Relaxed structures from a DFT study of the Cu adatom on Al-terminated C2/m CuAl(11-1)

They can include metastable forms and reference structures, such as a clean host or a free molecule. Learned potentials proposed many of the starting structures, and made any amorphous part.

A slab (Al42Cu37), relaxed in r2SCAN with the first 30 atoms held:
79
Lattice="11.3421 6.1904 0 -7.6274 6.1904 0 0 0 23" pbc="T T F"
Al -3.763 5.586 6.5
Al 2.561 5.586 6.5
Al 8.884 5.586 6.5
Cu -1.63 4.09 6.608
Cu 4.694 4.09 6.608
Cu 3.389 10.28 6.608
Al 0.588 2.634 6.767
Al -0.717 8.824 6.767
Al 5.607 8.824 6.767
Al 3.333 2.197 7.592
Al 2.029 8.388 7.592
Al 8.352 8.388 7.592
Cu -0.773 0.741 7.75
Cu -2.077 6.932 7.75
Cu 4.246 6.932 7.75
Al -6.267 5.436 7.858
Al 0.056 5.436 7.858
Al 6.38 5.436 7.858
Cu 1.307 1.61 8.928
Cu -0.726 3.126 8.866
Cu 5.598 3.126 8.866
Al -2.507 4.706 8.928
Al 3.816 4.706 8.928
Cu 0.003 7.801 8.928
Cu 6.326 7.801 8.928
Cu 4.293 9.316 8.866
Al 2.512 10.896 8.928
Cu -4.288 6.285 8.989
Cu 2.035 6.285 8.989
Cu 8.358 6.285 8.989
Al 1.255 3.949 9.988
Al -0.049 10.137 9.991
Al 6.266 10.151 10.003
Cu 3.354 2.491 10.146
Cu 2.055 8.695 10.145
Al -0.719 1.007 10.244
Cu -2.985 2.5 10.161
Al 4.306 7.191 10.228
Al -2.011 7.184 10.274
Al 7.072 6.74 11.138
Al -5.587 6.757 11.139
Al 0.72 6.787 11.125
Cu -3.399 5.226 11.236
Cu 9.246 5.213 11.228
Al -1.25 3.794 11.315
Al 5.118 3.803 11.265
Cu 2.938 5.213 11.251
Al 3.81 9.985 11.31
Cu 2.999 7.6 12.235
Cu -3.361 7.637 12.261
Cu 9.314 7.603 12.267
Cu 0.721 4.642 12.433
Cu 5.012 6.129 12.358
Cu 3.696 12.324 12.38
Cu -1.337 6.105 12.472
Cu 7.038 4.634 12.6
Cu -5.611 4.654 12.626
Al 1.315 9.271 12.667
Al -3.678 3.105 12.759
Al 2.63 3.171 12.8
Al -1.158 8.477 13.348
Al 0.132 2.334 13.374
Al 5.19 8.517 13.414
Cu -5.518 7.05 13.694
Cu 0.792 7.006 13.662
Cu 7.127 6.987 13.708
Cu 4.787 4.004 13.774
Cu 2.815 5.521 13.823
Al 9.101 5.506 13.805
Al -3.548 5.555 13.807
Cu 3.422 10.189 13.84
Cu -1.575 4.042 14.02
Al 2.892 7.909 14.728
Al -2.138 1.772 14.846
Al -3.469 8.047 14.834
Al 0.097 0.087 14.927
Al 0.657 4.838 14.896
Al 5.018 6.241 14.85
Al -1.35 6.428 15.132

A slab (Al42Cu37), relaxed in r2SCAN with the first 30 atoms held:
79
Lattice="11.3421 6.1904 0 -7.6274 6.1904 0 0 0 23" pbc="T T F"
Al -3.763 5.586 6.5
Al 2.561 5.586 6.5
Al 8.884 5.586 6.5
Cu -1.63 4.09 6.608
Cu 4.694 4.09 6.608
Cu 3.389 10.28 6.608
Al 0.588 2.634 6.767
Al -0.717 8.824 6.767
Al 5.607 8.824 6.767
Al 3.333 2.197 7.592
Al 2.029 8.388 7.592
Al 8.352 8.388 7.592
Cu -0.773 0.741 7.75
Cu -2.077 6.932 7.75
Cu 4.246 6.932 7.75
Al -6.267 5.436 7.858
Al 0.056 5.436 7.858
Al 6.38 5.436 7.858
Cu 1.307 1.61 8.928
Cu -0.726 3.126 8.866
Cu 5.598 3.126 8.866
Al -2.507 4.706 8.928
Al 3.816 4.706 8.928
Cu 0.003 7.801 8.928
Cu 6.326 7.801 8.928
Cu 4.293 9.316 8.866
Al 2.512 10.896 8.928
Cu -4.288 6.285 8.989
Cu 2.035 6.285 8.989
Cu 8.358 6.285 8.989
Al 1.252 3.957 9.981
Al -0.052 10.146 9.999
Al 6.264 10.145 10.002
Cu 3.353 2.494 10.142
Al -0.725 1.008 10.245
Cu -2.983 2.502 10.166
Al 4.303 7.197 10.247
Cu 2.045 8.695 10.163
Al -2.007 7.184 10.26
Al -5.585 6.744 11.131
Al 7.075 6.746 11.149
Cu -3.402 5.22 11.221
Cu 2.948 5.209 11.23
Cu 9.248 5.219 11.236
Al 0.735 6.784 11.153
Al -1.242 3.793 11.32
Al 5.125 3.794 11.284
Al 3.803 10.001 11.3
Cu -3.336 7.612 12.246
Cu 2.992 7.599 12.276
Cu 9.334 7.631 12.29
Cu 0.744 4.634 12.428
Cu -1.328 6.119 12.434
Cu 5.005 6.133 12.382
Cu 3.697 12.348 12.387
Cu 7.03 4.635 12.622
Cu -5.621 4.653 12.611
Al -3.696 3.107 12.729
Al 2.621 3.084 12.674
Al 1.308 9.271 12.701
Al -1.168 8.483 13.401
Al 5.181 8.511 13.38
Al 0.149 2.381 13.475
Cu -5.526 7.034 13.689
Cu 7.14 7.007 13.71
Cu 4.742 4.025 13.811
Al 2.779 5.52 13.833
Al 9.105 5.522 13.808
Al -3.559 5.558 13.795
Cu 0.801 7.02 13.752
Cu 3.438 10.222 13.829
Cu -1.651 4.026 13.961
Cu 0.505 4.791 14.796
Al -3.461 8.03 14.825
Al 2.923 8.023 14.824
Al 0.09 0.098 14.938
Al -2.136 1.786 14.861
Al 5.116 6.299 14.937
Al -1.313 6.351 15.104

A slab (Al42Cu37), relaxed in r2SCAN with the first 30 atoms held:
79
Lattice="11.3421 6.1904 0 -7.6274 6.1904 0 0 0 23" pbc="T T F"
Al -3.763 5.586 6.5
Al 2.561 5.586 6.5
Al 8.884 5.586 6.5
Cu -1.63 4.09 6.608
Cu 4.694 4.09 6.608
Cu 3.389 10.28 6.608
Al 0.588 2.634 6.767
Al -0.717 8.824 6.767
Al 5.607 8.824 6.767
Al 3.333 2.197 7.592
Al 2.029 8.388 7.592
Al 8.352 8.388 7.592
Cu -0.773 0.741 7.75
Cu -2.077 6.932 7.75
Cu 4.246 6.932 7.75
Al -6.267 5.436 7.858
Al 0.056 5.436 7.858
Al 6.38 5.436 7.858
Cu 1.307 1.61 8.928
Cu -0.726 3.126 8.866
Cu 5.598 3.126 8.866
Al -2.507 4.706 8.928
Al 3.816 4.706 8.928
Cu 0.003 7.801 8.928
Cu 6.326 7.801 8.928
Cu 4.293 9.316 8.866
Al 2.512 10.896 8.928
Cu -4.288 6.285 8.989
Cu 2.035 6.285 8.989
Cu 8.358 6.285 8.989
Al 1.251 3.956 9.985
Al -0.058 10.146 10.003
Al 6.266 10.148 10.006
Cu 3.354 2.492 10.14
Al -0.732 1.016 10.244
Cu -2.985 2.508 10.167
Al 4.301 7.2 10.247
Cu 2.043 8.695 10.159
Al -1.996 7.174 10.264
Al -5.595 6.745 11.122
Al 7.072 6.75 11.147
Al 0.744 6.764 11.143
Cu -3.396 5.22 11.243
Cu 2.947 5.206 11.23
Cu 9.242 5.225 11.228
Al -1.233 3.804 11.31
Al 5.12 3.778 11.297
Al 3.8 10.004 11.297
Cu -3.337 7.596 12.232
Cu 2.989 7.611 12.277
Cu 9.321 7.637 12.288
Cu -1.302 6.111 12.44
Cu 5.004 6.14 12.378
Cu 3.684 12.344 12.376
Cu 0.745 4.63 12.497
Cu 7.012 4.636 12.627
Cu -5.622 4.664 12.611
Al -3.713 3.111 12.727
Al 2.63 3.075 12.666
Al 1.288 9.28 12.676
Al 0.136 2.359 13.431
Al 5.172 8.526 13.376
Al -1.187 8.493 13.475
Cu -5.551 7.03 13.674
Cu 0.814 7.044 13.721
Cu 7.124 7.008 13.711
Cu 4.729 4.053 13.825
Al 2.779 5.533 13.818
Al 9.089 5.518 13.796
Al -3.563 5.569 13.848
Cu 3.429 10.234 13.82
Cu -1.662 3.991 13.941
Al -3.543 8.073 14.818
Al 2.916 8.05 14.824
Al 0.07 0.104 14.936
Al -2.157 1.768 14.865
Al 5.094 6.331 14.944
Cu -1.572 6.53 14.899
Al 0.275 4.996 14.979

A slab (Al42Cu37), relaxed in r2SCAN with the first 30 atoms held:
79
Lattice="11.3421 6.1904 0 -7.6274 6.1904 0 0 0 23" pbc="T T F"
Al -3.763 5.586 6.5
Al 2.561 5.586 6.5
Al 8.884 5.586 6.5
Cu -1.63 4.09 6.608
Cu 4.694 4.09 6.608
Cu 3.389 10.28 6.608
Al 0.588 2.634 6.767
Al -0.717 8.824 6.767
Al 5.607 8.824 6.767
Al 3.333 2.197 7.592
Al 2.029 8.388 7.592
Al 8.352 8.388 7.592
Cu -0.773 0.741 7.75
Cu -2.077 6.932 7.75
Cu 4.246 6.932 7.75
Al -6.267 5.436 7.858
Al 0.056 5.436 7.858
Al 6.38 5.436 7.858
Cu 1.307 1.61 8.928
Cu -0.726 3.126 8.866
Cu 5.598 3.126 8.866
Al -2.507 4.706 8.928
Al 3.816 4.706 8.928
Cu 0.003 7.801 8.928
Cu 6.326 7.801 8.928
Cu 4.293 9.316 8.866
Al 2.512 10.896 8.928
Cu -4.288 6.285 8.989
Cu 2.035 6.285 8.989
Cu 8.358 6.285 8.989
Al 1.247 3.966 9.975
Al -0.054 10.143 9.993
Al 6.272 10.146 10.001
Cu 3.345 2.499 10.147
Al -0.719 0.997 10.232
Cu -2.976 2.501 10.158
Al 4.3 7.192 10.243
Cu 2.049 8.701 10.157
Al -2.016 7.187 10.269
Al -5.584 6.749 11.128
Al 7.064 6.737 11.133
Al 0.724 6.809 11.136
Cu -3.379 5.213 11.232
Cu 2.944 5.187 11.247
Cu 9.248 5.202 11.243
Al 5.117 3.795 11.278
Al 3.808 9.999 11.296
Al -1.211 3.731 11.357
Cu 9.307 7.59 12.25
Cu -3.351 7.646 12.258
Cu 2.981 7.59 12.262
Cu 0.733 4.7 12.417
Cu 5.003 6.13 12.379
Cu 3.704 12.345 12.367
Cu -1.325 6.131 12.454
Cu -5.616 4.643 12.585
Cu 7.026 4.633 12.62
Al -3.706 3.095 12.704
Al 2.496 3.053 12.718
Al 1.311 9.27 12.706
Cu 0.12 2.401 13.436
Al -1.168 8.488 13.39
Al 5.172 8.513 13.374
Cu -5.518 7.009 13.669
Cu 0.799 6.998 13.746
Cu 7.135 7.007 13.69
Cu 4.72 4.004 13.786
Al 2.812 5.536 13.827
Al 9.098 5.522 13.819
Al -3.581 5.553 13.797
Cu 3.456 10.258 13.827
Cu -1.666 4.066 13.903
Al 0.059 0.274 14.838
Al -2.103 1.833 14.751
Al -3.488 8.029 14.826
Al 2.926 8.05 14.81
Al 0.504 4.59 14.872
Al 5.136 6.29 14.941
Al -1.354 6.385 15.11

A slab (Al42Cu37), relaxed in r2SCAN with the first 30 atoms held:
79
Lattice="11.3421 6.1904 0 -7.6274 6.1904 0 0 0 23" pbc="T T F"
Al -3.763 5.586 6.5
Al 2.561 5.586 6.5
Al 8.884 5.586 6.5
Cu -1.63 4.09 6.608
Cu 4.694 4.09 6.608
Cu 3.389 10.28 6.608
Al 0.588 2.634 6.767
Al -0.717 8.824 6.767
Al 5.607 8.824 6.767
Al 3.333 2.197 7.592
Al 2.029 8.388 7.592
Al 8.352 8.388 7.592
Cu -0.773 0.741 7.75
Cu -2.077 6.932 7.75
Cu 4.246 6.932 7.75
Al -6.267 5.436 7.858
Al 0.056 5.436 7.858
Al 6.38 5.436 7.858
Cu 1.307 1.61 8.928
Cu -0.726 3.126 8.866
Cu 5.598 3.126 8.866
Al -2.507 4.706 8.928
Al 3.816 4.706 8.928
Cu 0.003 7.801 8.928
Cu 6.326 7.801 8.928
Cu 4.293 9.316 8.866
Al 2.512 10.896 8.928
Cu -4.288 6.285 8.989
Cu 2.035 6.285 8.989
Cu 8.358 6.285 8.989
Al 1.263 3.966 9.96
Al -0.061 10.145 10.007
Al 6.271 10.148 10.001
Cu 3.383 2.455 10.096
Al -0.716 1.004 10.25
Cu -2.98 2.506 10.168
Cu 2.037 8.699 10.171
Al -2.013 7.187 10.267
Al 4.307 7.211 10.254
Al -5.575 6.716 11.143
Al 7.051 6.739 11.147
Cu -3.395 5.217 11.235
Cu 9.245 5.22 11.232
Cu 2.904 5.281 11.212
Al 0.731 6.747 11.154
Al -1.198 3.808 11.301
Al 5.105 3.812 11.295
Al 3.809 10.015 11.302
Al 2.561 3.081 12.341
Cu -3.313 7.636 12.321
Cu 2.99 7.634 12.287
Cu 9.312 7.618 12.271
Cu -1.321 6.128 12.398
Cu 4.973 6.122 12.399
Cu 3.691 12.338 12.401
Cu 7.002 4.647 12.644
Al -3.719 3.097 12.694
Cu 0.692 4.643 12.7
Cu -5.625 4.661 12.655
Al 1.282 9.288 12.692
Al 0.136 2.31 13.415
Al -1.177 8.506 13.439
Al 5.169 8.512 13.417
Cu -5.503 7.043 13.748
Cu 0.804 7.034 13.722
Cu 7.135 7.018 13.706
Cu 4.652 3.965 13.847
Al -3.536 5.539 13.808
Al 2.766 5.532 13.822
Al 9.085 5.526 13.812
Cu 3.415 10.209 13.846
Cu -1.601 4.02 13.85
Cu 2.232 3.21 14.659
Al -2.147 1.812 14.839
Al 2.896 8.01 14.849
Al 5.124 6.269 14.93
Al 0.066 0.092 14.952
Al -1.22 6.289 14.971
Al -3.414 7.961 14.97

A slab (Al42Cu37), relaxed in r2SCAN with the first 30 atoms held:
79
Lattice="11.3421 6.1904 0 -7.6274 6.1904 0 0 0 23" pbc="T T F"
Al -3.763 5.586 6.5
Al 2.561 5.586 6.5
Al 8.884 5.586 6.5
Cu -1.63 4.09 6.608
Cu 4.694 4.09 6.608
Cu 3.389 10.28 6.608
Al 0.588 2.634 6.767
Al -0.717 8.824 6.767
Al 5.607 8.824 6.767
Al 3.333 2.197 7.592
Al 2.029 8.388 7.592
Al 8.352 8.388 7.592
Cu -0.773 0.741 7.75
Cu -2.077 6.932 7.75
Cu 4.246 6.932 7.75
Al -6.267 5.436 7.858
Al 0.056 5.436 7.858
Al 6.38 5.436 7.858
Cu 1.307 1.61 8.928
Cu -0.726 3.126 8.866
Cu 5.598 3.126 8.866
Al -2.507 4.706 8.928
Al 3.816 4.706 8.928
Cu 0.003 7.801 8.928
Cu 6.326 7.801 8.928
Cu 4.293 9.316 8.866
Al 2.512 10.896 8.928
Cu -4.288 6.285 8.989
Cu 2.035 6.285 8.989
Cu 8.358 6.285 8.989
Al 1.252 3.95 9.998
Al -0.054 10.145 10
Al 6.265 10.144 10.005
Cu 3.343 2.502 10.149
Al -0.712 1.004 10.243
Cu -2.98 2.502 10.164
Cu 2.045 8.687 10.169
Al -2.016 7.186 10.254
Al 4.287 7.202 10.257
Al -5.586 6.741 11.138
Al 0.725 6.705 11.083
Al 7.061 6.739 11.135
Cu -3.398 5.209 11.239
Cu 2.923 5.217 11.24
Cu 9.245 5.222 11.224
Al -1.213 3.81 11.297
Al 5.111 3.799 11.292
Al 3.815 9.989 11.304
Cu -3.352 7.602 12.238
Cu 3.011 7.626 12.322
Cu 9.326 7.612 12.263
Cu -1.334 6.128 12.429
Cu 5 6.13 12.377
Cu 3.697 12.317 12.379
Cu -5.613 4.643 12.643
Cu 0.713 4.631 12.598
Cu 7.021 4.652 12.631
Al -3.701 3.094 12.71
Al 2.624 3.091 12.697
Al 1.307 9.3 12.66
Al 0.173 2.305 13.392
Al -1.177 8.493 13.362
Al 5.179 8.496 13.443
Cu 0.792 7.041 13.524
Cu -5.477 7.006 13.706
Cu 7.166 7.018 13.696
Cu -1.564 4.011 13.845
Cu 4.737 4.011 13.834
Al -3.498 5.531 13.83
Al 2.792 5.53 13.832
Al 9.113 5.519 13.816
Cu 3.43 10.197 13.838
Al -2.089 1.804 14.822
Al -3.393 7.996 14.825
Al 0.12 0.077 14.924
Al 5.175 6.239 14.926
Al 2.908 8.039 14.915
Al -1.143 6.27 15.061
Cu 1.239 6.405 15.721

A slab (Al42Cu37), relaxed in r2SCAN with the first 30 atoms held:
79
Lattice="11.3421 6.1904 0 -7.6274 6.1904 0 0 0 23" pbc="T T F"
Al -3.763 5.586 6.5
Al 2.561 5.586 6.5
Al 8.884 5.586 6.5
Cu -1.63 4.09 6.608
Cu 4.694 4.09 6.608
Cu 3.389 10.28 6.608
Al 0.588 2.634 6.767
Al -0.717 8.824 6.767
Al 5.607 8.824 6.767
Al 3.333 2.197 7.592
Al 2.029 8.388 7.592
Al 8.352 8.388 7.592
Cu -0.773 0.741 7.75
Cu -2.077 6.932 7.75
Cu 4.246 6.932 7.75
Al -6.267 5.436 7.858
Al 0.056 5.436 7.858
Al 6.38 5.436 7.858
Cu 1.307 1.61 8.928
Cu -0.726 3.126 8.866
Cu 5.598 3.126 8.866
Al -2.507 4.706 8.928
Al 3.816 4.706 8.928
Cu 0.003 7.801 8.928
Cu 6.326 7.801 8.928
Cu 4.293 9.316 8.866
Al 2.512 10.896 8.928
Cu -4.288 6.285 8.989
Cu 2.035 6.285 8.989
Cu 8.358 6.285 8.989
Al 1.267 3.958 9.975
Al -0.051 10.147 10.007
Al 6.273 10.144 10
Cu -2.973 2.494 10.166
Cu 3.351 2.5 10.152
Al 4.307 7.194 10.243
Cu 2.039 8.685 10.156
Al -0.738 1.012 10.262
Al -2.008 7.181 10.254
Al -5.584 6.747 11.134
Al 0.735 6.749 11.145
Al 7.078 6.744 11.148
Al -1.185 3.847 11.221
Cu -3.399 5.224 11.236
Cu 2.929 5.218 11.226
Al 5.118 3.796 11.306
Cu 9.238 5.234 11.252
Al 3.802 9.992 11.292
Cu -3.329 7.611 12.259
Cu 2.995 7.613 12.26
Cu 5.001 6.135 12.377
Cu -1.325 6.155 12.428
Cu 9.347 7.664 12.352
Cu 3.699 12.308 12.357
Al -3.742 3.086 12.629
Cu 0.725 4.648 12.599
Cu 7.025 4.646 12.647
Cu -5.624 4.653 12.625
Al 2.627 3.092 12.684
Al 1.307 9.285 12.702
Al 0.185 2.284 13.368
Al 5.168 8.516 13.408
Al -1.145 8.485 13.462
Cu -1.55 3.955 13.623
Cu -5.491 7.004 13.702
Cu 0.828 7.005 13.712
Cu 7.144 7.029 13.706
Cu 4.746 4.019 13.843
Al -3.525 5.521 13.822
Al 2.789 5.524 13.812
Al 9.106 5.56 13.831
Cu 3.425 10.23 13.836
Al -3.436 8.006 14.818
Al 2.897 8.014 14.814
Al 0.083 0.124 14.923
Al 5.12 6.293 14.926
Al -2.15 1.873 14.975
Al -1.13 6.226 15.034
Cu -2.383 4.239 15.764

A slab (Al42Cu37), relaxed in r2SCAN with the first 30 atoms held:
79
Lattice="11.3421 6.1904 0 -7.6274 6.1904 0 0 0 23" pbc="T T F"
Al -3.763 5.586 6.5
Al 2.561 5.586 6.5
Al 8.884 5.586 6.5
Cu -1.63 4.09 6.608
Cu 4.694 4.09 6.608
Cu 3.389 10.28 6.608
Al 0.588 2.634 6.767
Al -0.717 8.824 6.767
Al 5.607 8.824 6.767
Al 3.333 2.197 7.592
Al 2.029 8.388 7.592
Al 8.352 8.388 7.592
Cu -0.773 0.741 7.75
Cu -2.077 6.932 7.75
Cu 4.246 6.932 7.75
Al -6.267 5.436 7.858
Al 0.056 5.436 7.858
Al 6.38 5.436 7.858
Cu 1.307 1.61 8.928
Cu -0.726 3.126 8.866
Cu 5.598 3.126 8.866
Al -2.507 4.706 8.928
Al 3.816 4.706 8.928
Cu 0.003 7.801 8.928
Cu 6.326 7.801 8.928
Cu 4.293 9.316 8.866
Al 2.512 10.896 8.928
Cu -4.288 6.285 8.989
Cu 2.035 6.285 8.989
Cu 8.358 6.285 8.989
Al 1.25 3.945 10.005
Al -0.056 10.144 9.996
Al 6.267 10.146 9.995
Cu -2.984 2.502 10.163
Cu 3.357 2.498 10.154
Al 4.309 7.192 10.244
Cu 2.039 8.693 10.157
Al -0.723 1.012 10.252
Al -2.012 7.188 10.252
Al 0.736 6.745 11.137
Al 7.058 6.733 11.133
Cu -3.42 5.234 11.226
Cu 2.929 5.22 11.221
Cu 9.248 5.202 11.233
Al -5.577 6.759 11.157
Al 5.116 3.798 11.302
Al -1.245 3.856 11.283
Al 3.821 9.975 11.295
Cu -3.309 7.612 12.275
Cu 3.002 7.607 12.259
Cu 9.289 7.588 12.276
Cu -1.323 6.126 12.409
Cu 5.001 6.125 12.388
Cu 3.69 12.266 12.37
Cu 0.72 4.649 12.605
Cu 7.032 4.63 12.623
Cu -5.609 4.652 12.649
Al -3.703 3.101 12.691
Al 2.661 3.106 12.689
Al 1.315 9.269 12.689
Al 0.175 2.247 13.007
Al -1.131 8.482 13.43
Al 5.174 8.501 13.402
Cu -5.478 7.039 13.737
Cu 0.84 7.003 13.699
Cu 7.114 6.988 13.698
Al -3.496 5.519 13.812
Al 2.801 5.523 13.81
Al 9.1 5.508 13.819
Cu 3.434 10.2 13.848
Cu -1.516 3.976 13.909
Cu 4.762 4.01 13.857
Al 2.9 7.998 14.825
Al 9.046 8.005 14.836
Al 0.108 0.091 14.92
Al -3.376 7.985 14.855
Al -1.14 6.222 14.978
Al 5.112 6.282 14.957
Cu -0.073 2.468 15.372

A slab (Al42Cu37), relaxed in r2SCAN with the first 30 atoms held:
79
Lattice="11.3421 6.1904 0 -7.6274 6.1904 0 0 0 23" pbc="T T F"
Al -3.763 5.586 6.5
Al 2.561 5.586 6.5
Al 8.884 5.586 6.5
Cu -1.63 4.09 6.608
Cu 4.694 4.09 6.608
Cu 3.389 10.28 6.608
Al 0.588 2.634 6.767
Al -0.717 8.824 6.767
Al 5.607 8.824 6.767
Al 3.333 2.197 7.592
Al 2.029 8.388 7.592
Al 8.352 8.388 7.592
Cu -0.773 0.741 7.75
Cu -2.077 6.932 7.75
Cu 4.246 6.932 7.75
Al -6.267 5.436 7.858
Al 0.056 5.436 7.858
Al 6.38 5.436 7.858
Cu 1.307 1.61 8.928
Cu -0.726 3.126 8.866
Cu 5.598 3.126 8.866
Al -2.507 4.706 8.928
Al 3.816 4.706 8.928
Cu 0.003 7.801 8.928
Cu 6.326 7.801 8.928
Cu 4.293 9.316 8.866
Al 2.512 10.896 8.928
Cu -4.288 6.285 8.989
Cu 2.035 6.285 8.989
Cu 8.358 6.285 8.989
Al 1.261 3.956 9.973
Al -0.058 10.146 10.013
Al 6.265 10.148 10.01
Cu 3.37 2.482 10.136
Cu -2.978 2.494 10.163
Al 4.315 7.203 10.248
Cu 2.042 8.694 10.155
Al -0.738 1.023 10.268
Al -1.981 7.159 10.282
Al 7.071 6.736 11.14
Al -5.596 6.763 11.139
Al 0.714 6.764 11.119
Cu 2.952 5.243 11.194
Cu 9.245 5.241 11.242
Cu -3.403 5.25 11.248
Al 5.114 3.774 11.315
Al -1.24 3.867 11.26
Al 3.788 10.008 11.309
Cu -3.31 7.604 12.256
Cu 2.976 7.595 12.253
Cu 9.316 7.668 12.348
Cu 0.763 4.655 12.439
Cu 4.997 6.126 12.392
Cu 3.684 12.325 12.406
Al -3.784 3.094 12.644
Al 2.654 3.101 12.608
Cu 7.007 4.611 12.617
Cu -5.621 4.673 12.596
Cu -1.301 6.107 12.591
Al 1.288 9.279 12.702
Al 0.185 2.342 13.163
Al 5.123 8.541 13.367
Al -1.194 8.435 13.556
Cu -5.546 7.003 13.714
Cu 0.86 7.032 13.668
Cu 7.042 6.981 13.689
Cu -1.727 3.868 13.798
Al 2.771 5.508 13.805
Al 9.044 5.524 13.8
Al -3.491 5.581 13.84
Cu 4.761 4.046 13.884
Cu 3.43 10.297 13.882
Al 2.88 8.059 14.806
Al -3.663 8.154 14.815
Al 0.048 5.113 14.893
Al 8.875 7.974 14.925
Al -0.075 0.314 14.96
Al 5.042 6.357 14.966
Cu -0.345 2.747 15.546

A slab (Al42Cu37), relaxed in r2SCAN with the first 30 atoms held:
79
Lattice="11.3421 6.1904 0 -7.6274 6.1904 0 0 0 23" pbc="T T F"
Al -3.763 5.586 6.5
Al 2.561 5.586 6.5
Al 8.884 5.586 6.5
Cu -1.63 4.09 6.608
Cu 4.694 4.09 6.608
Cu 3.389 10.28 6.608
Al 0.588 2.634 6.767
Al -0.717 8.824 6.767
Al 5.607 8.824 6.767
Al 3.333 2.197 7.592
Al 2.029 8.388 7.592
Al 8.352 8.388 7.592
Cu -0.773 0.741 7.75
Cu -2.077 6.932 7.75
Cu 4.246 6.932 7.75
Al -6.267 5.436 7.858
Al 0.056 5.436 7.858
Al 6.38 5.436 7.858
Cu 1.307 1.61 8.928
Cu -0.726 3.126 8.866
Cu 5.598 3.126 8.866
Al -2.507 4.706 8.928
Al 3.816 4.706 8.928
Cu 0.003 7.801 8.928
Cu 6.326 7.801 8.928
Cu 4.293 9.316 8.866
Al 2.512 10.896 8.928
Cu -4.288 6.285 8.989
Cu 2.035 6.285 8.989
Cu 8.358 6.285 8.989
Al 1.262 3.967 9.961
Al -0.06 10.145 10.007
Al 6.271 10.148 10
Cu 3.382 2.455 10.096
Al -0.716 1.004 10.249
Cu -2.98 2.506 10.168
Cu 2.037 8.699 10.171
Al -2.013 7.187 10.267
Al 4.307 7.21 10.254
Al -5.576 6.716 11.143
Al 7.051 6.739 11.146
Cu -3.395 5.218 11.235
Cu 9.245 5.22 11.232
Cu 2.905 5.281 11.213
Al 0.732 6.747 11.154
Al -1.199 3.808 11.301
Al 5.105 3.812 11.294
Al 3.809 10.015 11.302
Al 2.561 3.08 12.342
Cu -3.314 7.635 12.32
Cu 2.991 7.635 12.287
Cu 9.312 7.617 12.271
Cu -1.321 6.128 12.398
Cu 4.974 6.122 12.399
Cu 3.692 12.339 12.401
Cu 7.002 4.648 12.643
Al -3.719 3.097 12.693
Cu 0.693 4.644 12.698
Cu -5.625 4.661 12.655
Al 1.282 9.288 12.691
Al 0.136 2.311 13.416
Al -1.177 8.506 13.436
Al 5.17 8.512 13.419
Cu -5.504 7.043 13.747
Cu 0.804 7.035 13.722
Cu 7.135 7.018 13.707
Cu 4.651 3.966 13.845
Al -3.536 5.54 13.807
Al 2.765 5.532 13.822
Al 9.085 5.526 13.812
Cu 3.414 10.209 13.845
Cu -1.601 4.02 13.851
Cu 2.233 3.21 14.66
Al -2.147 1.812 14.84
Al 2.895 8.011 14.85
Al 5.123 6.27 14.93
Al 0.066 0.091 14.953
Al -1.221 6.291 14.969
Al -3.414 7.961 14.968

A slab (Al42Cu37), relaxed in r2SCAN with the first 30 atoms held:
79
Lattice="11.3421 6.1904 0 -7.6274 6.1904 0 0 0 23" pbc="T T F"
Al -3.763 5.586 6.5
Al 2.561 5.586 6.5
Al 8.884 5.586 6.5
Cu -1.63 4.09 6.608
Cu 4.694 4.09 6.608
Cu 3.389 10.28 6.608
Al 0.588 2.634 6.767
Al -0.717 8.824 6.767
Al 5.607 8.824 6.767
Al 3.333 2.197 7.592
Al 2.029 8.388 7.592
Al 8.352 8.388 7.592
Cu -0.773 0.741 7.75
Cu -2.077 6.932 7.75
Cu 4.246 6.932 7.75
Al -6.267 5.436 7.858
Al 0.056 5.436 7.858
Al 6.38 5.436 7.858
Cu 1.307 1.61 8.928
Cu -0.726 3.126 8.866
Cu 5.598 3.126 8.866
Al -2.507 4.706 8.928
Al 3.816 4.706 8.928
Cu 0.003 7.801 8.928
Cu 6.326 7.801 8.928
Cu 4.293 9.316 8.866
Al 2.512 10.896 8.928
Cu -4.288 6.285 8.989
Cu 2.035 6.285 8.989
Cu 8.358 6.285 8.989
Al 1.253 3.949 9.995
Al -0.057 10.146 10.002
Al 6.269 10.143 10.001
Al -0.714 0.998 10.248
Cu -2.978 2.5 10.154
Cu 3.35 2.498 10.167
Al 4.299 7.196 10.242
Cu 2.036 8.698 10.165
Al -2.03 7.201 10.262
Al -5.596 6.721 11.092
Al 0.74 6.74 11.137
Al 7.06 6.738 11.139
Cu -3.395 5.224 11.229
Cu 2.923 5.207 11.228
Cu 9.248 5.207 11.244
Al -1.213 3.815 11.286
Al 5.118 3.805 11.296
Al 3.802 9.995 11.303
Cu -3.307 7.639 12.327
Cu 2.986 7.607 12.263
Cu 9.307 7.605 12.255
Cu -1.311 6.136 12.379
Cu 4.991 6.135 12.371
Cu 3.687 12.322 12.41
Cu -5.609 4.619 12.597
Cu 0.706 4.643 12.615
Cu 7.022 4.647 12.647
Al -3.703 3.089 12.682
Al 2.607 3.088 12.681
Al 1.302 9.279 12.709
Al 0.135 2.302 13.346
Al 5.173 8.5 13.397
Al -1.172 8.509 13.455
Cu -5.493 6.928 13.558
Cu 0.801 7.011 13.717
Cu 7.144 7.015 13.701
Cu -1.569 4.035 13.836
Cu 4.718 4.012 13.816
Al -3.509 5.531 13.794
Al 2.773 5.526 13.815
Al 9.11 5.535 13.83
Cu 3.442 10.223 13.861
Al -2.132 1.843 14.816
Al 2.899 8.004 14.821
Al 5.12 6.268 14.919
Al 0.08 0.103 14.996
Al -1.25 6.31 14.959
Al -3.518 8.035 14.959
Cu 1.657 1.974 15.473
